Relaxed point defects in CeO2 (Fm-3m)

Each is one defect in a periodic cell, named by the atoms that it adds and removes. Nearby atoms may have rearranged, and its site needn't be the most stable one. Unless it was free, the lattice is the bulk crystal's, which may come from another functional.

One interstitial Li atom (Ce39LiO78, charge +1), relaxed in r2SCAN:
118
Lattice="-8.1563 5.4376 8.1563 -8.1563 -8.1563 5.4376 8.1563 5.4376 8.1563" pbc="T T T"
O -1.362 -1.356 1.364
Ce -2.72 0.003 2.721
O -4.075 -4.078 4.078
O -4.074 -1.364 4.077
O -1.361 -1.359 4.081
O -4.108 1.391 4.108
O -1.354 1.355 4.074
O 1.361 1.36 4.076
Ce -5.438 -5.427 5.441
Ce -2.711 -2.726 5.441
Ce -5.438 -0.079 5.438
Ce 0.009 -0.01 5.44
Li -5.435 2.728 5.436
Ce -2.637 2.718 5.437
Ce 2.719 2.719 5.437
O -6.796 -6.797 6.793
O -6.796 -4.079 6.798
O -4.078 -4.08 6.799
O -6.801 -1.365 6.803
O -4.074 -1.366 6.801
O -1.357 -1.363 6.801
O -6.766 1.39 6.767
O -4.104 1.386 6.771
O -1.351 1.355 6.8
O 1.361 1.358 6.797
O -4.111 4.046 6.764
O -6.772 4.05 6.771
O -1.355 4.081 6.802
O 1.36 4.077 6.798
O 4.076 4.077 6.799
Ce -8.148 -5.44 8.147
Ce 2.719 5.425 8.149
Ce -5.437 -2.726 8.168
Ce -8.155 0.002 8.153
Ce -2.72 0.002 8.153
Ce -5.438 2.718 8.237
Ce 0.009 2.721 8.166
Ce -8.155 5.433 8.154
Ce -2.72 5.434 8.154
O -9.508 -4.074 9.512
O -6.795 -4.077 9.517
O -4.078 -4.077 9.516
O -9.514 -1.356 9.513
O -6.795 -1.355 9.515
O -4.079 -1.356 9.516
O -1.362 -1.356 9.512
O -9.513 1.362 9.515
O -6.801 1.358 9.521
O -4.074 1.358 9.521
O -1.362 1.363 9.516
O 1.36 1.36 9.514
O -6.8 4.083 9.522
O -4.074 4.083 9.521
O -1.356 4.082 9.519
O 1.36 4.078 9.521
O 4.078 4.078 9.519
Ce -8.148 -2.709 10.873
Ce -2.727 -2.71 10.873
Ce -10.867 0.007 10.872
Ce -5.437 -0.004 10.886
Ce -0.008 0.007 10.872
Ce -8.164 2.722 10.882
Ce -2.711 2.722 10.882
Ce 2.719 2.709 10.872
Ce -5.437 5.449 10.883
Ce 0.002 5.441 10.878
O -12.231 -1.355 12.237
O -9.517 -1.36 12.231
O -6.797 -1.361 12.233
O -4.077 -1.361 12.233
O -1.358 -1.361 12.232
O -9.516 1.359 12.235
O -6.799 1.359 12.234
O -4.076 1.359 12.235
O -1.359 1.359 12.234
O 1.357 1.359 12.235
O -6.797 4.079 12.237
O -4.078 4.079 12.235
O -1.358 4.078 12.238
O 1.356 4.072 12.233
O -4.08 6.797 12.233
O -1.366 6.793 12.23
O 1.386 6.823 12.262
Ce -8.164 -0.004 13.587
Ce -2.711 -0.004 13.587
Ce -5.437 2.722 13.584
Ce -0.008 2.712 13.597
Ce -2.727 5.428 13.597
Ce -0.08 8.156 13.595
O -12.235 -1.36 14.949
O -9.519 -1.363 14.95
O -6.8 -1.365 14.946
O -4.074 -1.365 14.949
O -1.356 -1.363 14.949
O -6.802 1.36 14.95
O -4.074 1.36 14.947
O -9.513 1.356 14.954
O -1.362 1.356 14.955
O -6.795 4.074 14.953
O -4.08 4.074 14.954
O -1.362 4.074 14.957
O -4.078 6.796 14.952
O -1.365 6.792 14.958
O -1.366 9.519 14.958
Ce -5.437 -0.001 16.232
Ce -10.883 -0.003 16.303
Ce -8.155 2.716 16.316
Ce -2.72 2.716 16.317
Ce -5.437 5.446 16.301
Ce -2.727 8.159 16.323
O -6.764 1.327 17.705
O -4.104 1.332 17.7
O -9.52 1.363 17.669
O -6.802 4.083 17.667
O -4.074 4.085 17.667
O -4.079 6.798 17.671
Ce -5.438 2.801 19.032
O -6.8 4.084 20.391

One interstitial Li atom (Ce20LiO40, atomic moments summing to 1 μB), relaxed in HSE06:
61
Lattice="-2.7188 5.4376 8.1563 8.1563 5.4376 2.7188 -8.1563 5.4376 -2.7188" pbc="T T T"
O -4.085 4.085 -1.336
O -6.784 6.788 -1.344
O -4.085 6.793 -1.332
Ce -2.72 2.717 -0.004
Ce -5.442 5.45 0.025
Ce -2.716 8.155 -0.004
O -1.351 4.084 1.329
O 1.359 4.083 1.335
O -1.351 6.793 1.323
O 1.345 6.788 1.336
O -1.343 9.515 1.344
O -4.068 4.075 1.369
O 4.064 4.077 1.368
O -6.818 6.82 1.4
O -4.065 6.794 1.372
O 4.061 6.795 1.372
O -4.049 9.52 1.363
O 1.361 9.521 1.379
Ce 0.009 2.72 2.632
Ce -2.698 5.424 2.719
Ce 2.714 5.424 2.736
Li -8.154 8.152 2.715
Ce -5.354 8.158 2.726
Ce -0.007 8.155 2.698
Ce -2.689 10.889 2.72
O -1.406 6.842 4.015
O 1.41 6.848 4.023
O -1.365 4.008 4.062
O 1.379 4.02 4.067
O -4.097 6.79 4.087
O 4.108 6.79 4.083
O 6.814 6.796 4.056
O -9.531 9.45 4.089
O -6.793 9.439 4.09
O -4.058 9.524 4.076
O -1.35 9.519 4.065
O 1.367 9.526 4.083
O -4.058 12.229 4.061
O -1.318 12.246 4.088
Ce 0.001 5.525 5.435
Ce -2.734 8.154 5.439
Ce 2.734 8.155 5.426
Ce 0.001 10.793 5.434
Ce -5.456 10.861 5.43
Ce -2.799 13.595 5.425
O -1.337 12.253 6.747
O -4.107 6.791 6.786
O -1.412 6.841 6.837
O 1.412 6.834 6.848
O -4.086 9.513 6.781
O -1.367 9.522 6.786
O 1.351 9.516 6.802
O 4.057 9.523 6.793
O -4.09 12.232 6.776
O 1.319 12.243 6.777
Ce -2.713 5.422 8.131
Ce -2.713 10.89 8.124
Ce 2.69 10.889 8.148
Ce 0.008 8.155 8.167
Ce -0.008 13.595 8.235
O 4.052 9.521 9.503
